Relaxed structures from a DFT study of an O vacancy near the interface of amorphous HfO2 on amorphous In3GaZn2O8

They can include metastable forms and reference structures, such as a clean host or a free molecule. Learned potentials proposed many of the starting structures, and made any amorphous part.

A periodic cell (Ga10Hf40In30O159Zn20, charge +2), relaxed in r2SCAN:
259
Lattice="11 0 0 0 11 0 0 0 26.6804" pbc="T T T"
O 7.917 0.954 0.007
O 4.348 5.717 0.348
In 1.731 9.238 0.276
O 5.068 -0.001 0.537
Ga 0.848 4.068 0.751
O 3.477 8.242 0.755
O 10.525 5.385 0.938
In 9.637 1.82 0.958
Zn 5.062 1.877 1.057
O 0.416 7.773 1.148
Zn 6.916 7.391 1.44
O 6.986 5.289 1.458
O 7.434 9.624 1.49
O 8.866 7.327 1.618
In 9.627 9.38 1.814
O 0.572 2.603 1.925
O 0.714 10.191 1.938
In 1.877 0.936 1.988
O 1.942 5.016 2.031
In 4.864 9.488 1.971
In 3.667 6.485 2.127
Zn 7.217 0.416 2.209
In 8.877 5.256 2.339
O 3.555 2.159 2.382
Ga 0.736 6.437 2.417
O 9.231 0.398 2.504
Zn 5.906 4.108 2.484
O 6.368 2.249 2.555
O 9.111 3.189 2.779
O 5.395 7.593 2.796
O 3.143 10.407 2.971
Zn 3.008 3.766 3.3
O 2.124 7.297 3.34
O 4.577 5.001 3.525
O 5.819 10.686 3.545
O 10.528 5.872 3.693
In 1.576 9.221 3.74
Zn 4.316 0.894 3.758
O 10.294 9.08 3.934
Zn 7.728 2.38 3.972
In 10.957 3.42 3.954
O 0.667 1.304 4.25
O 7.909 5.637 4.249
In 9.964 0.123 4.531
In 5.802 6.573 4.675
In 9.271 7.365 4.699
O 1.856 3.792 4.867
O 8.031 0.672 5.005
O 7.313 8.079 4.973
In 6.654 9.941 5.326
O 3.549 1.412 5.406
O 7.058 3.08 5.686
O 9.795 3.685 5.66
Ga 8.091 4.64 5.841
O 3.889 6.894 5.771
O 1.886 9.182 5.818
In 1.575 1.44 6.146
In 2.644 5.236 6.145
O 6.331 5.47 6.365
O 4.754 9.72 6.393
O 10.736 0.114 6.55
O 9.967 7.966 6.585
Ga 3.403 8.45 6.591
Ga 4.248 0.459 6.812
Zn 5.484 3.604 6.868
In 7.611 1.44 6.992
Zn 0.341 9.26 6.964
O 7.41 10.365 7.249
O 0.996 5.564 7.346
O 5.54 1.589 7.423
O 3.789 4.237 7.531
O 8.816 5.378 7.469
In 10.546 4.025 7.66
O 2.692 0.427 7.779
O 0.854 2.364 7.925
Ga 9.25 7.094 7.975
O 9.07 2.353 8.107
Zn 6.605 6.002 8.16
O 2.948 8.14 8.443
In 10.373 0.678 8.549
O 6.367 4.044 8.793
Zn 1.528 6.682 8.776
O 7.659 7.575 8.812
O 0.506 9.728 8.939
In 6.941 9.669 9.097
Zn 5.388 1.378 9.414
Zn 2.108 2.14 9.371
O 10.591 7.116 9.382
In 2.64 10.062 9.383
In 4.349 4.508 9.556
O 7.241 1.237 9.74
O 5.422 6.353 9.73
O 8.954 10.111 9.729
O 4.812 10.47 9.655
In 8.038 3.372 9.78
O 10.063 4.289 9.806
O 3.973 2.518 9.898
O 2.623 5.926 10.25
Ga 10.279 8.896 10.186
O 10.428 1.218 10.529
O 2.293 0.596 10.717
In 4.005 7.453 10.651
Ga 9.819 5.927 10.795
O 6.281 8.959 11.019
O 1.643 3.105 11.145
In 7.036 7.045 11.124
O 8.042 5.269 11.193
In 8.5 0.641 11.274
O 9.12 7.721 11.313
O 3.177 9.099 11.515
Ga 4.97 10.186 11.606
In 10.638 3.06 11.675
Zn 0.76 0.365 11.823
O 8.53 2.729 11.802
In 3.544 2.016 11.95
O 0.058 9.49 11.853
O 4.039 4.167 12.029
In 2.045 4.923 12.073
O 5.394 0.926 12.231
O 10.905 5.36 12.178
O 5.246 6.831 12.461
In 1.48 8.421 12.944
Zn 8.092 4.254 12.954
O 8.03 10.566 12.952
O 10.809 1.428 13.149
In 9.173 8.781 13.143
Ga 4.967 5.171 13.233
O 2.273 6.544 13.434
O 2.606 1.016 13.551
O 5.099 9.842 13.569
O 6.39 4.167 13.742
O 1.184 3.906 13.894
O 7.675 7.593 13.916
O 10.728 7.641 13.947
Zn 5.826 8.052 13.959
Hf 6.329 0.41 14.218
O 9.3 4.636 14.388
Hf 0.086 5.674 14.403
Zn 3.382 10.451 14.444
Hf 1.185 2.05 14.699
Zn 9.807 0.7 14.772
O 2.322 8.802 14.795
O 4.321 5.317 14.977
O 5.231 1.945 15.051
O 8.055 0.435 15.349
O 0.505 10.91 15.359
Zn 8.284 6.737 15.521
Hf 3.15 6.977 15.456
O 10.435 2.412 15.673
Hf 5.853 3.919 15.739
O 4.929 7.974 15.664
O 1.524 5.848 15.94
O 5.784 10.729 16.09
O 2.469 2.439 16.206
O 10.028 6.007 16.241
O 7.526 2.824 16.322
Hf 9.286 3.916 16.414
O 6.98 5.466 16.353
O 3.083 10.799 16.352
Hf 1.358 9.744 16.721
Hf 4.354 1.262 16.845
O 7.669 7.972 16.998
Hf 5.826 8.944 17.208
Hf 7.819 0.958 17.313
O 4.711 3.418 17.311
O 2.528 7.84 17.331
O 10.822 8.311 17.394
O 0.117 4.12 17.6
O 9.505 10.707 17.634
Hf 0.64 6.433 17.72
Hf 1.996 3.335 17.92
O 8.632 4.662 18.197
O 5.965 1.288 18.273
O 9.221 2.085 18.276
Hf 7.09 6.033 18.339
Hf 9.046 8.831 18.327
O 5.323 7.389 18.412
O 4.514 9.902 18.527
O 7.237 10.054 18.488
O 1.29 10.686 18.498
O 3.37 1.913 18.667
O 2.183 5.176 18.747
O 0.885 2.144 19.125
Hf 10.477 0.571 19.257
O 5.995 4.827 19.337
Hf 5.255 3.014 19.442
Hf 3.616 8.152 19.388
Hf 10.039 3.687 19.452
O 10.673 5.873 19.521
O 8.351 7.209 19.476
O 1.486 7.714 19.746
O 10.016 9.505 19.99
Hf 5.912 10.705 20.04
Hf 2.509 0.682 20.089
O 6.833 2.429 20.498
O 4.525 1.035 20.716
O 9.823 1.952 20.726
O 8.697 4.517 20.73
Hf 1.528 5.78 20.673
O 3.632 6.581 20.667
O 2.723 9.71 20.733
O 5.095 9.044 20.916
O 0.644 0.191 21.017
O 4.306 3.689 21.14
O 0.482 3.996 21.05
Hf 9.289 6.359 21.156
Hf 0.708 9.08 21.203
O 7.351 10.654 21.38
O 2.308 1.931 21.715
O 0.102 6.983 21.894
Hf 7.496 3.468 22
Hf 0.326 2.144 22.096
O 8.023 7.62 22.101
Hf 4.41 5.49 22.225
O 6.422 5.19 22.4
O 2.269 5.636 22.555
Hf 3.914 9.128 22.6
Hf 4.157 2.144 22.657
Hf 8.206 9.532 22.684
O 1.968 8.562 22.827
O 10.22 9.406 22.804
O 4.203 0.026 23.122
O 8.871 5.373 23.095
O 6.196 2.347 23.259
O 8.895 2.611 23.296
O 4.811 7.361 23.285
O 4.04 4.045 23.626
O 0.61 0.667 23.738
O 0.446 3.246 23.826
Hf 7.267 6.58 23.816
Hf 1.359 6.866 23.846
O 7.28 8.639 24.286
O 8.615 10.918 24.285
O 3.221 1.83 24.568
Hf 9.733 4.199 24.553
Hf 7.518 1.708 24.704
Hf 10.514 10.244 24.704
O 6.137 0.18 24.945
O 10.94 5.902 24.923
O 3.748 9.187 24.873
O 5.763 5.784 25.015
O 2.81 6.294 25.072
Hf 4.131 0.109 25.27
Hf 1.184 1.888 25.279
O 0.591 8.495 25.255
O 8.064 3.501 25.524
O 8.409 6.257 25.519
Hf 3.875 4.298 25.599
Hf 4.492 7.368 25.604
Hf 7.291 9.872 26.087
O 10.851 0.559 26.221
O 10.614 3.119 26.21
O 9.301 9.137 26.239
O 5.325 3.127 26.328
O 2.188 3.497 26.302
Zn 6.776 4.688 26.322
Hf 10.041 7.105 26.367
O 2.39 0.295 26.523
O 6.04 8.282 26.583

A periodic cell (Ga10Hf40In30O159Zn20, charge +1, net moment 1 μB), relaxed in r2SCAN:
259
Lattice="11 0 0 0 11 0 0 0 26.6804" pbc="T T T"
O 4.346 5.712 0.341
In 1.734 9.236 0.281
O 5.071 10.988 0.525
Ga 0.844 4.066 0.749
O 3.482 8.237 0.744
O 10.518 5.377 0.925
In 9.63 1.818 0.959
Zn 5.065 1.865 1.061
O 0.422 7.759 1.137
Zn 6.915 7.384 1.436
O 6.986 5.283 1.451
O 7.434 9.624 1.483
O 8.866 7.323 1.595
In 9.628 9.372 1.816
O 0.566 2.599 1.913
O 0.713 10.18 1.932
In 1.865 0.933 2.015
O 1.94 5.012 2.025
In 4.862 9.485 1.972
In 3.669 6.477 2.125
Zn 7.225 0.401 2.245
In 8.877 5.255 2.337
O 3.555 2.152 2.38
Ga 0.74 6.436 2.418
O 9.235 0.39 2.499
O 6.374 2.239 2.549
Zn 5.915 4.1 2.491
O 9.109 3.184 2.766
O 5.397 7.588 2.783
O 3.142 10.4 2.967
Zn 3.012 3.759 3.307
O 2.129 7.299 3.33
O 4.578 4.996 3.515
O 5.816 10.676 3.545
O 10.528 5.867 3.686
Zn 4.317 0.889 3.761
In 1.576 9.219 3.755
O 10.293 9.068 3.926
Zn 7.735 2.384 3.973
In 10.955 3.412 3.954
O 0.68 1.291 4.232
O 7.904 5.631 4.241
In 9.97 0.113 4.535
In 5.8 6.575 4.675
In 9.274 7.359 4.712
O 1.853 3.784 4.866
O 8.033 0.671 4.995
O 7.313 8.077 4.959
In 6.658 9.938 5.335
O 3.553 1.409 5.405
O 7.052 3.08 5.679
O 9.788 3.68 5.656
Ga 8.087 4.64 5.841
O 3.892 6.891 5.763
O 1.891 9.171 5.828
In 1.576 1.449 6.146
In 2.638 5.237 6.147
O 6.331 5.47 6.364
O 4.758 9.716 6.398
O 10.747 0.118 6.547
O 9.965 7.975 6.592
Ga 3.411 8.442 6.602
Ga 4.25 0.456 6.813
Zn 5.481 3.603 6.865
In 7.614 1.443 6.988
Zn 0.347 9.263 6.976
O 0.987 5.567 7.344
O 7.422 10.368 7.25
O 5.542 1.588 7.424
O 3.784 4.229 7.526
O 8.818 5.382 7.464
In 10.542 4.024 7.661
O 2.696 0.433 7.784
O 0.853 2.366 7.932
Ga 9.251 7.096 7.981
O 9.068 2.359 8.109
Zn 6.599 6.006 8.159
O 2.954 8.132 8.457
In 10.368 0.679 8.551
O 6.363 4.051 8.79
Zn 1.516 6.681 8.78
O 7.655 7.575 8.814
O 0.509 9.732 8.949
In 6.941 9.667 9.098
Zn 5.385 1.372 9.411
Zn 2.109 2.142 9.376
O 10.588 7.115 9.389
In 2.642 10.066 9.387
In 4.345 4.508 9.549
O 7.237 1.253 9.745
O 5.418 6.36 9.733
O 8.955 10.113 9.732
O 4.816 10.463 9.662
In 8.03 3.374 9.786
O 10.058 4.292 9.813
O 3.976 2.518 9.907
O 2.618 5.905 10.247
Ga 10.279 8.897 10.194
O 10.42 1.219 10.535
In 3.978 7.458 10.628
O 2.294 0.597 10.728
Ga 9.816 5.928 10.806
O 6.32 8.985 11.046
In 7.027 7.05 11.115
O 1.642 3.101 11.159
O 8.035 5.27 11.203
In 8.488 0.638 11.275
O 9.118 7.717 11.321
O 3.192 9.108 11.541
Ga 4.977 10.179 11.615
In 10.632 3.059 11.666
Zn 0.752 0.362 11.819
O 8.527 2.727 11.815
O 0.041 9.496 11.871
In 3.548 2.011 11.956
O 4.036 4.159 12.052
In 2.046 4.922 12.078
O 5.401 0.922 12.247
O 10.902 5.355 12.192
O 5.243 6.834 12.465
In 1.486 8.419 12.941
Zn 8.096 4.259 12.957
O 8.034 10.584 12.974
In 9.175 8.785 13.145
O 10.82 1.434 13.156
Ga 4.97 5.175 13.237
O 2.267 6.537 13.457
O 2.616 1.023 13.571
O 5.107 9.844 13.592
O 6.395 4.173 13.754
O 1.193 3.914 13.914
O 7.68 7.605 13.938
O 10.732 7.64 13.958
Zn 5.828 8.049 13.957
Hf 6.337 0.408 14.218
O 9.296 4.649 14.402
Hf 0.092 5.679 14.409
Zn 3.381 10.445 14.442
Hf 1.188 2.057 14.697
Zn 9.807 0.704 14.759
O 2.316 8.8 14.81
O 4.327 5.319 14.988
O 5.238 1.948 15.062
O 8.062 0.441 15.361
O 0.502 10.915 15.374
Zn 8.294 6.733 15.524
Hf 3.152 6.973 15.46
O 10.434 2.415 15.678
Hf 5.855 3.92 15.742
O 4.93 7.974 15.671
O 1.531 5.845 15.956
O 5.797 10.735 16.107
O 2.473 2.434 16.214
O 7.528 2.827 16.335
O 10.036 6.008 16.257
Hf 9.29 3.916 16.416
O 6.983 5.467 16.36
O 3.092 10.795 16.357
Hf 1.362 9.746 16.715
Hf 4.358 1.262 16.846
O 7.671 7.969 17.007
Hf 5.83 8.943 17.208
Hf 7.82 0.956 17.316
O 4.71 3.421 17.318
O 2.537 7.834 17.346
O 10.828 8.313 17.399
O 0.121 4.115 17.608
O 9.507 10.705 17.641
Hf 0.645 6.435 17.725
Hf 2.002 3.333 17.922
O 8.636 4.66 18.202
O 5.965 1.288 18.281
O 9.226 2.08 18.282
Hf 7.095 6.032 18.342
Hf 9.049 8.829 18.329
O 5.328 7.389 18.419
O 4.518 9.899 18.532
O 7.241 10.052 18.495
O 1.295 10.683 18.502
O 3.373 1.912 18.672
O 2.188 5.173 18.756
O 0.89 2.141 19.129
Hf 10.482 0.568 19.257
O 5.998 4.828 19.341
Hf 5.256 3.015 19.443
Hf 3.616 8.149 19.383
Hf 10.043 3.682 19.452
O 10.677 5.868 19.525
O 8.357 7.206 19.479
O 1.484 7.711 19.75
O 10.017 9.503 19.995
Hf 5.916 10.704 20.041
Hf 2.512 0.678 20.089
O 6.836 2.431 20.499
O 4.528 1.035 20.718
O 9.828 1.947 20.729
O 8.7 4.513 20.73
Hf 1.53 5.775 20.675
O 3.634 6.583 20.669
O 2.729 9.705 20.732
O 5.104 9.045 20.921
O 0.649 0.186 21.02
O 4.304 3.689 21.138
O 0.484 3.993 21.053
Hf 9.293 6.353 21.157
Hf 0.711 9.077 21.204
O 7.356 10.657 21.38
O 2.31 1.929 21.714
O 0.104 6.979 21.897
Hf 7.499 3.468 22.002
Hf 0.328 2.14 22.1
O 8.027 7.615 22.098
Hf 4.412 5.489 22.225
O 6.423 5.189 22.397
O 2.272 5.634 22.555
Hf 3.919 9.125 22.599
Hf 4.158 2.143 22.656
Hf 8.212 9.529 22.679
O 1.972 8.559 22.824
O 10.226 9.4 22.802
O 4.199 0.025 23.119
O 8.87 5.367 23.09
O 6.197 2.345 23.254
O 8.9 2.607 23.292
O 4.817 7.357 23.282
O 4.043 4.044 23.624
O 0.612 0.665 23.738
O 0.448 3.243 23.825
Hf 7.267 6.579 23.816
Hf 1.36 6.865 23.847
O 7.283 8.639 24.278
O 8.62 10.916 24.273
O 3.223 1.83 24.566
Hf 9.733 4.196 24.553
Hf 7.521 1.701 24.699
Hf 10.515 10.24 24.706
O 6.138 0.176 24.934
O 10.941 5.899 24.917
O 3.757 9.183 24.865
O 5.765 5.778 25.011
O 2.812 6.292 25.065
Hf 4.13 0.106 25.269
Hf 1.184 1.881 25.284
O 0.596 8.493 25.251
O 8.057 3.499 25.512
O 8.412 6.252 25.508
Hf 3.874 4.291 25.598
Hf 4.494 7.364 25.605
Hf 7.289 9.873 26.086
O 10.848 0.553 26.218
O 10.609 3.111 26.202
O 9.3 9.134 26.229
O 5.32 3.117 26.326
O 2.181 3.5 26.293
Zn 6.77 4.678 26.321
Hf 10.04 7.102 26.364
O 2.389 0.293 26.516
O 6.049 8.272 26.57
O 7.921 0.95 26.67

A periodic cell (Ga10Hf40In30O159Zn20, charge +1, net moment 1 μB), relaxed in r2SCAN:
259
Lattice="11 0 0 0 11 0 0 0 26.6804" pbc="T T T"
O 4.352 5.716 0.342
In 1.734 9.231 0.275
O 5.078 10.992 0.515
Ga 0.841 4.07 0.748
O 3.485 8.239 0.735
O 10.512 5.379 0.924
In 9.629 1.822 0.962
Zn 5.08 1.865 1.066
O 0.42 7.762 1.136
O 6.995 5.284 1.446
Zn 6.912 7.375 1.427
O 7.423 9.638 1.483
O 8.861 7.327 1.583
In 9.613 9.377 1.81
O 0.572 2.597 1.911
O 0.698 10.194 1.908
In 1.874 0.938 1.977
O 1.942 5.027 2.004
In 4.87 9.489 1.961
In 3.665 6.486 2.124
Zn 7.223 0.408 2.267
In 8.88 5.26 2.346
O 3.563 2.151 2.374
Ga 0.736 6.437 2.418
O 9.228 0.396 2.499
O 6.394 2.252 2.54
Zn 5.917 4.106 2.484
O 9.118 3.19 2.765
O 5.399 7.593 2.772
O 3.135 10.402 2.929
Zn 3.015 3.766 3.282
O 2.122 7.313 3.321
O 4.582 5.002 3.502
O 5.799 10.688 3.542
O 10.518 5.889 3.685
In 1.547 9.236 3.707
Zn 4.28 0.875 3.771
O 10.271 9.072 3.91
Zn 7.738 2.411 3.981
In 10.959 3.393 3.964
O 0.66 1.283 4.249
O 7.895 5.631 4.248
In 9.947 0.108 4.539
In 5.795 6.582 4.665
In 9.267 7.366 4.715
O 1.849 3.833 4.813
O 7.309 8.089 4.942
O 8.015 0.686 4.99
In 6.644 9.944 5.327
O 3.516 1.393 5.415
O 9.774 3.67 5.649
O 7.04 3.101 5.688
O 3.865 6.912 5.696
O 1.861 9.273 5.763
Ga 8.081 4.655 5.859
In 2.618 5.257 6.117
In 1.547 1.329 6.17
O 6.324 5.509 6.376
O 4.742 9.724 6.368
Ga 3.364 8.469 6.517
O 10.709 0.075 6.554
O 9.956 7.96 6.603
Ga 4.247 0.458 6.819
Zn 5.475 3.625 6.862
In 7.602 1.448 6.987
Zn 0.363 9.226 6.996
O 7.4 10.373 7.243
O 0.98 5.541 7.341
O 5.53 1.608 7.417
O 3.778 4.261 7.495
O 8.822 5.351 7.478
In 10.552 3.996 7.652
O 2.713 0.405 7.824
O 0.842 2.317 7.931
Ga 9.233 7.065 7.983
O 9.061 2.356 8.107
Zn 6.473 6.06 8.179
O 2.815 8.145 8.289
In 10.34 0.65 8.553
O 6.325 4.115 8.806
Zn 1.529 6.689 8.755
O 7.619 7.558 8.808
O 0.504 9.727 8.963
In 6.915 9.659 9.088
Zn 2.129 2.056 9.349
Zn 5.366 1.375 9.403
O 10.571 7.098 9.383
In 2.691 9.961 9.395
In 4.288 4.543 9.52
O 4.864 10.446 9.646
O 7.223 1.288 9.724
O 8.937 10.101 9.71
In 8.006 3.399 9.765
O 10.059 4.276 9.814
O 5.299 6.444 9.81
O 3.967 2.536 9.899
O 2.558 5.855 10.249
Ga 10.271 8.889 10.182
O 10.397 1.179 10.537
O 2.325 0.54 10.712
Ga 9.816 5.916 10.804
In 7.027 7.066 11.033
In 3.891 7.212 11.138
O 6.449 9.05 11.119
O 1.634 3.035 11.177
O 8.028 5.273 11.198
In 8.441 0.624 11.254
O 9.124 7.707 11.321
O 3.249 9.113 11.527
In 10.604 3.022 11.616
Ga 5.012 10.151 11.599
Zn 0.765 0.36 11.793
O 8.505 2.719 11.796
In 3.555 1.984 11.939
O 0.033 9.496 11.874
O 4.029 4.16 12.072
In 2.008 4.855 12.1
O 5.411 0.902 12.249
O 10.879 5.318 12.208
O 5.428 6.767 12.577
Zn 8.054 4.235 12.938
In 1.477 8.425 12.937
O 8.098 10.631 13.014
O 10.843 1.439 13.143
In 9.203 8.793 13.13
O 2.599 6.647 13.179
Ga 4.978 5.11 13.295
O 2.625 1.019 13.572
O 5.131 9.832 13.61
O 6.388 4.089 13.802
O 10.772 7.576 13.909
O 1.206 3.942 13.95
O 7.76 7.682 14.048
Zn 5.914 8.074 14.01
Hf 6.344 0.407 14.232
O 9.226 4.61 14.422
Hf 10.994 5.624 14.407
Zn 3.391 10.438 14.426
Zn 9.794 0.697 14.708
Hf 1.186 2.048 14.692
O 2.314 8.787 14.798
O 4.316 5.298 15.028
O 5.228 1.921 15.097
O 8.065 0.455 15.383
O 0.493 10.904 15.369
Hf 3.19 7 15.453
Zn 8.29 6.72 15.582
O 10.43 2.406 15.656
O 4.96 7.97 15.692
Hf 5.842 3.897 15.792
O 1.503 5.93 15.844
O 5.819 10.717 16.128
O 2.464 2.392 16.223
O 10.016 5.972 16.267
O 3.099 10.755 16.347
O 7.506 2.816 16.384
Hf 9.278 3.874 16.441
O 6.958 5.46 16.389
Hf 1.357 9.74 16.712
Hf 4.358 1.215 16.869
O 7.676 7.95 17.055
Hf 5.848 8.939 17.238
Hf 7.826 0.936 17.333
O 4.665 3.402 17.346
O 2.558 7.815 17.335
O 10.837 8.29 17.396
O 0.156 4.112 17.585
Hf 0.665 6.409 17.692
O 9.516 10.691 17.655
Hf 2.038 3.314 17.925
O 8.649 4.656 18.215
O 5.971 1.274 18.298
O 9.257 2.086 18.255
Hf 9.069 8.815 18.349
Hf 7.1 6.025 18.366
O 5.337 7.386 18.444
O 4.524 9.905 18.54
O 7.256 10.045 18.519
O 1.302 10.676 18.499
O 3.378 1.874 18.682
O 2.202 5.18 18.725
O 0.906 2.142 19.131
Hf 10.499 0.567 19.255
O 6 4.809 19.345
Hf 10.071 3.684 19.449
Hf 3.625 8.149 19.393
Hf 5.258 2.996 19.458
O 10.696 5.868 19.511
O 8.369 7.197 19.501
O 1.504 7.716 19.754
O 10.03 9.496 20.006
Hf 2.52 0.67 20.11
Hf 5.927 10.707 20.059
O 6.848 2.423 20.503
O 4.538 1.038 20.733
O 9.84 1.948 20.717
O 8.722 4.503 20.73
Hf 1.546 5.778 20.662
O 3.645 6.574 20.665
O 2.738 9.704 20.745
O 5.111 9.045 20.928
O 0.654 0.184 21.022
O 0.501 3.995 21.048
O 4.303 3.687 21.142
Hf 9.309 6.345 21.163
Hf 0.721 9.072 21.212
O 7.368 10.659 21.392
O 2.313 1.927 21.724
O 0.119 6.976 21.891
Hf 7.511 3.469 22.001
Hf 0.329 2.141 22.102
O 8.043 7.609 22.103
Hf 4.418 5.489 22.23
O 6.43 5.188 22.392
O 2.277 5.634 22.549
Hf 3.926 9.125 22.61
Hf 4.164 2.147 22.665
Hf 8.224 9.522 22.683
O 1.981 8.556 22.832
O 10.238 9.393 22.808
O 4.201 0.028 23.121
O 8.876 5.361 23.086
O 6.205 2.349 23.251
O 8.915 2.603 23.285
O 4.823 7.354 23.282
O 4.049 4.046 23.629
O 0.614 0.668 23.735
O 0.455 3.249 23.824
Hf 7.272 6.577 23.816
Hf 1.365 6.86 23.846
O 7.285 8.638 24.277
O 8.629 10.913 24.268
O 3.228 1.834 24.57
Hf 9.738 4.199 24.555
Hf 7.532 1.698 24.691
Hf 10.521 10.241 24.709
O 6.144 0.178 24.924
O 10.946 5.898 24.918
O 3.767 9.184 24.863
O 5.77 5.778 25.01
O 2.817 6.289 25.063
O 0.597 8.492 25.25
Hf 4.136 0.109 25.268
Hf 1.185 1.886 25.28
O 8.057 3.501 25.499
O 8.418 6.249 25.501
Hf 3.876 4.292 25.604
Hf 4.5 7.362 25.605
Hf 7.29 9.88 26.086
O 10.852 0.561 26.214
O 10.609 3.114 26.201
O 9.3 9.139 26.228
O 5.321 3.122 26.331
O 2.182 3.498 26.296
Zn 6.773 4.672 26.319
Hf 10.04 7.104 26.366
O 2.39 0.29 26.506
O 6.052 8.275 26.567
O 7.929 0.954 26.657
